Relaxed structures: P63/mmc MoTe2(0001) on P312 SrGeTeO6(0001)

9 cells of MoTe2(0001) on 4 of SrGeTeO6(0001), with [1-210] along [11-20]; the film is strained by −4.7% and −4.7% in the plane and +3.9% along its normal. The learned potential PET-MAD placed the film on the substrate, for up to three pairs of terminations. DFT then relaxed up to 6 Å on each side of the interface, with the rest of the substrate held and the rest of the film rigid, and the same atoms of each slab alone.

The interface (16 Ge, 36 Mo, 96 O, 16 Sr and 88 Te atoms), relaxed in r2SCAN+rVV10:
252
Lattice="-10.1345 0 0 5.0672 -8.7767 0 0 0 64" pbc="T T F"
Sr -7.543 -4.412 7.343
Sr -10.077 -0.023 7.343
O -4.137 -7.067 8.541
O 1.003 -7.052 8.51
O -6.584 -6.139 8.498
O -4.594 -4.415 8.468
O -6.67 -2.678 8.541
O -1.53 -2.663 8.51
O -9.118 -1.751 8.498
O -7.127 -0.027 8.468
O -1.534 -6.019 8.551
O 0.648 -4.414 8.572
O -4.068 -1.63 8.551
O -1.886 -0.025 8.572
Te -2.498 -7.294 9.581
Ge -0.008 -5.891 9.595
Ge -5.048 -5.812 9.633
Te -5.031 -2.906 9.581
Ge -2.541 -1.503 9.595
Ge -7.582 -1.424 9.633
Te 2.508 -7.335 9.655
Te -0.026 -2.947 9.655
O -3.168 -8.772 10.685
O -6.009 -7.082 10.692
O -0.917 -7.146 10.696
O -3.498 -6.027 10.678
O 1.558 -6.034 10.716
O -5.701 -4.383 10.685
O -0.601 -4.44 10.713
O -3.451 -2.758 10.696
O -8.542 -2.694 10.692
O -6.032 -1.639 10.678
O -0.976 -1.645 10.716
O -3.134 -0.051 10.713
Sr -5.065 -8.768 12.332
Sr -7.599 -4.38 12.332
Sr -2.533 -4.398 12.331
Sr -5.067 -0.01 12.331
O -4.114 -7.1 13.955
O 0.953 -7.1 13.955
O -6.625 -6.052 13.955
O -1.558 -6.052 13.955
O -4.462 -4.401 13.955
O 0.605 -4.401 13.955
O -6.648 -2.712 13.955
O -1.58 -2.712 13.955
O -9.159 -1.664 13.955
O -4.092 -1.664 13.955
O -6.996 -0.013 13.955
O -1.929 -0.013 13.955
Te -2.534 -7.314 15.03
Te 2.534 -7.314 15.03
Ge -5.067 -5.851 15.03
Ge 0 -5.851 15.03
Te -5.067 -2.926 15.03
Te 0 -2.926 15.03
Ge -7.601 -1.463 15.03
Ge -2.534 -1.463 15.03
O -6.02 -7.1 16.104
O -0.953 -7.1 16.104
O -3.509 -6.052 16.104
O 1.558 -6.052 16.104
O -5.672 -4.401 16.104
O -0.605 -4.401 16.104
O -8.554 -2.712 16.104
O -3.487 -2.712 16.104
O -6.043 -1.664 16.104
O -0.976 -1.664 16.104
O -8.206 -0.013 16.104
O -3.139 -0.013 16.104
Sr -2.534 -4.388 17.728
Sr 2.534 -4.388 17.728
Sr -5.067 0 17.728
Sr 0 0 17.728
O -4.114 -7.1 19.352
O 0.953 -7.1 19.352
O -6.625 -6.052 19.352
O -1.558 -6.052 19.352
O -4.462 -4.401 19.352
O 0.605 -4.401 19.352
O -6.648 -2.712 19.352
O -1.58 -2.712 19.352
O -9.159 -1.664 19.352
O -4.092 -1.664 19.352
O -6.996 -0.013 19.352
O -1.929 -0.013 19.352
Te -2.534 -7.314 20.427
Te 2.534 -7.314 20.427
Ge -5.067 -5.851 20.427
Ge 0 -5.851 20.427
Te -5.067 -2.926 20.427
Te 0 -2.926 20.427
Ge -7.601 -1.463 20.427
Ge -2.534 -1.463 20.427
O -6.02 -7.1 21.502
O -0.953 -7.1 21.502
O -3.509 -6.052 21.502
O 1.558 -6.052 21.502
O -5.672 -4.401 21.502
O -0.605 -4.401 21.502
O -8.554 -2.712 21.502
O -3.487 -2.712 21.502
O -6.043 -1.664 21.502
O -0.976 -1.664 21.502
O -8.206 -0.013 21.502
O -3.139 -0.013 21.502
Sr -2.526 -4.39 23.125
Sr 2.519 -4.374 23.126
Sr -5.055 -0.004 23.123
Sr -0.007 -0.006 23.123
O -4.149 -7.087 24.733
O 0.942 -7.133 24.789
O -1.557 -6.056 24.767
O -6.66 -5.993 24.772
O -4.446 -4.407 24.757
O 0.622 -4.407 24.791
O -6.666 -2.701 24.759
O -1.568 -2.741 24.779
O -4.074 -1.666 24.766
O -9.169 -1.635 24.77
O -6.978 -0.026 24.752
O -1.917 -0.001 24.759
Te -2.58 -7.338 25.797
Ge 0.023 -5.85 25.834
Te -5.09 -2.935 25.815
Ge -2.48 -1.459 25.815
Te 2.562 -7.291 25.87
Ge -5.112 -5.843 25.858
Te 0.038 -2.908 25.887
Ge -7.633 -1.464 25.873
O -6.002 -7.09 26.908
O -3.54 -6.072 26.884
O -0.576 -4.424 26.93
O -8.52 -2.716 26.924
O -6.04 -1.649 26.899
O -8.145 -0.005 26.941
O -3.068 -0.045 26.913
O -1.051 -6.989 26.96
O 1.472 -6.179 27
O -5.582 -4.382 26.961
O -3.539 -2.607 26.952
O -1.025 -1.747 26.976
Sr 0.033 -8.686 28.044
Sr -2.582 -4.37 28.065
Te -6.321 -6.455 30.897
Te -2.94 -6.464 30.931
Te 0.439 -6.452 30.917
Te -8.008 -3.534 30.876
Te -4.635 -3.525 30.924
Te -9.701 -0.603 30.875
Te -2.936 -0.603 30.922
Te -1.224 -3.513 30.993
Te -6.343 -0.617 31.01
Mo -4.627 -7.445 32.771
Mo -1.248 -7.402 32.801
Mo 2.119 -7.432 32.777
Mo -6.326 -4.494 32.771
Mo -2.957 -4.512 32.795
Mo 0.477 -4.521 32.786
Mo -8.055 -1.606 32.786
Mo -4.604 -1.593 32.8
Mo -1.243 -1.538 32.787
Te -6.319 -6.454 34.621
Te -1.242 -3.524 34.625
Te -6.33 -0.611 34.628
Te -2.95 -6.457 34.652
Te 0.446 -6.456 34.659
Te -8.002 -3.536 34.657
Te -4.636 -3.536 34.654
Te -9.7 -0.596 34.658
Te -2.937 -0.594 34.657
Te -4.632 -7.433 38.196
Te -1.254 -7.433 38.196
Te 2.124 -7.433 38.196
Te -6.321 -4.508 38.196
Te -2.943 -4.508 38.196
Te 0.435 -4.508 38.196
Te -8.01 -1.582 38.196
Te -4.632 -1.582 38.196
Te -1.254 -1.582 38.196
Mo -6.321 -6.458 40.055
Mo -2.942 -6.458 40.055
Mo 0.436 -6.458 40.055
Mo -8.01 -3.532 40.055
Mo -4.632 -3.532 40.055
Mo -1.253 -3.532 40.055
Mo -9.699 -0.607 40.055
Mo -6.321 -0.607 40.055
Mo -2.942 -0.607 40.055
Te -4.633 -7.433 41.916
Te -1.255 -7.433 41.916
Te 2.123 -7.433 41.916
Te -6.322 -4.508 41.916
Te -2.944 -4.508 41.916
Te 0.434 -4.508 41.916
Te -8.012 -1.582 41.916
Te -4.633 -1.582 41.916
Te -1.255 -1.582 41.916
Te -6.324 -6.463 45.596
Te -2.946 -6.463 45.596
Te 0.432 -6.463 45.596
Te -8.013 -3.538 45.596
Te -4.635 -3.538 45.596
Te -1.257 -3.538 45.596
Te -9.703 -0.612 45.596
Te -6.324 -0.612 45.596
Te -2.946 -0.612 45.596
Mo -4.636 -7.437 47.455
Mo -1.258 -7.437 47.455
Mo 2.12 -7.437 47.455
Mo -6.325 -4.512 47.455
Mo -2.947 -4.512 47.455
Mo 0.431 -4.512 47.455
Mo -8.014 -1.586 47.455
Mo -4.636 -1.586 47.455
Mo -1.258 -1.586 47.455
Te -6.324 -6.461 49.314
Te -2.946 -6.461 49.314
Te 0.432 -6.461 49.314
Te -8.013 -3.535 49.314
Te -4.635 -3.535 49.314
Te -1.257 -3.535 49.314
Te -9.702 -0.61 49.314
Te -6.324 -0.61 49.314
Te -2.946 -0.61 49.314
Te -4.632 -7.429 52.887
Te -1.254 -7.429 52.887
Te 2.124 -7.429 52.887
Te -6.321 -4.504 52.887
Te -2.943 -4.504 52.887
Te 0.435 -4.504 52.887
Te -8.011 -1.578 52.887
Te -4.632 -1.578 52.887
Te -1.254 -1.578 52.887
Mo -6.323 -6.454 54.747
Mo -2.944 -6.454 54.747
Mo 0.434 -6.454 54.747
Mo -8.012 -3.529 54.747
Mo -4.633 -3.529 54.747
Mo -1.255 -3.529 54.747
Mo -9.701 -0.603 54.747
Mo -6.322 -0.603 54.747
Mo -2.944 -0.603 54.747
Te -4.634 -7.428 56.602
Te -1.255 -7.428 56.602
Te 2.123 -7.428 56.602
Te -6.323 -4.502 56.602
Te -2.944 -4.502 56.602
Te 0.434 -4.502 56.602
Te -8.012 -1.577 56.602
Te -4.634 -1.577 56.602
Te -1.255 -1.577 56.602

The strained slab of P63/mmc MoTe2(0001) alone (36 Mo and 72 Te atoms), relaxed in r2SCAN+rVV10:
108
Lattice="-10.1345 0 0 5.0672 -8.7767 0 0 0 40.32" pbc="T T F"
Te -6.308 -6.44 7.312
Te -2.93 -6.44 7.313
Te 0.448 -6.441 7.312
Te -7.998 -3.514 7.312
Te -4.619 -3.515 7.312
Te -1.241 -3.515 7.313
Te -9.686 -0.589 7.312
Te -6.309 -0.589 7.313
Te -2.931 -0.589 7.313
Mo -4.62 -7.417 9.167
Mo -1.242 -7.416 9.167
Mo 2.135 -7.416 9.167
Mo -6.31 -4.49 9.167
Mo -2.932 -4.49 9.167
Mo 0.447 -4.491 9.167
Mo -7.999 -1.565 9.167
Mo -4.621 -1.566 9.167
Mo -1.242 -1.565 9.167
Te -6.309 -6.442 11.027
Te -2.931 -6.442 11.027
Te 0.447 -6.442 11.027
Te -7.998 -3.517 11.027
Te -4.62 -3.517 11.027
Te -1.242 -3.516 11.027
Te -9.687 -0.591 11.027
Te -6.309 -0.591 11.027
Te -2.931 -0.591 11.027
Te -4.625 -7.413 14.602
Te -1.247 -7.413 14.602
Te 2.131 -7.413 14.602
Te -6.315 -4.488 14.602
Te -2.936 -4.488 14.602
Te 0.442 -4.488 14.602
Te -8.004 -1.562 14.602
Te -4.625 -1.562 14.602
Te -1.247 -1.562 14.602
Mo -6.314 -6.438 16.462
Mo -2.936 -6.438 16.462
Mo 0.442 -6.438 16.462
Mo -8.004 -3.513 16.462
Mo -4.625 -3.513 16.462
Mo -1.247 -3.513 16.462
Mo -9.693 -0.587 16.462
Mo -6.314 -0.587 16.462
Mo -2.936 -0.587 16.462
Te -4.627 -7.413 18.323
Te -1.249 -7.413 18.323
Te 2.129 -7.413 18.323
Te -6.316 -4.488 18.323
Te -2.938 -4.488 18.323
Te 0.44 -4.488 18.323
Te -8.005 -1.562 18.323
Te -4.627 -1.562 18.323
Te -1.249 -1.562 18.323
Te -6.318 -6.443 22.002
Te -2.94 -6.443 22.002
Te 0.438 -6.443 22.002
Te -8.007 -3.518 22.002
Te -4.629 -3.518 22.002
Te -1.251 -3.518 22.002
Te -9.696 -0.592 22.002
Te -6.318 -0.592 22.002
Te -2.94 -0.592 22.002
Mo -4.63 -7.418 23.861
Mo -1.252 -7.418 23.861
Mo 2.127 -7.418 23.861
Mo -6.319 -4.492 23.861
Mo -2.941 -4.492 23.861
Mo 0.437 -4.492 23.861
Mo -8.008 -1.566 23.861
Mo -4.63 -1.566 23.861
Mo -1.252 -1.566 23.861
Te -6.318 -6.441 25.72
Te -2.94 -6.441 25.72
Te 0.438 -6.441 25.72
Te -8.007 -3.515 25.72
Te -4.629 -3.515 25.72
Te -1.251 -3.515 25.72
Te -9.696 -0.59 25.72
Te -6.318 -0.59 25.72
Te -2.94 -0.59 25.72
Te -4.626 -7.41 29.294
Te -1.248 -7.41 29.294
Te 2.13 -7.41 29.294
Te -6.315 -4.484 29.294
Te -2.937 -4.484 29.294
Te 0.441 -4.484 29.294
Te -8.004 -1.558 29.294
Te -4.626 -1.558 29.294
Te -1.248 -1.558 29.294
Mo -6.316 -6.434 31.153
Mo -2.938 -6.434 31.153
Mo 0.44 -6.434 31.153
Mo -8.005 -3.509 31.153
Mo -4.627 -3.509 31.153
Mo -1.249 -3.509 31.153
Mo -9.694 -0.583 31.153
Mo -6.316 -0.583 31.153
Mo -2.938 -0.583 31.153
Te -4.627 -7.408 33.008
Te -1.249 -7.408 33.008
Te 2.129 -7.408 33.008
Te -6.316 -4.483 33.008
Te -2.938 -4.483 33.008
Te 0.44 -4.483 33.008
Te -8.005 -1.557 33.008
Te -4.627 -1.557 33.008
Te -1.249 -1.557 33.008
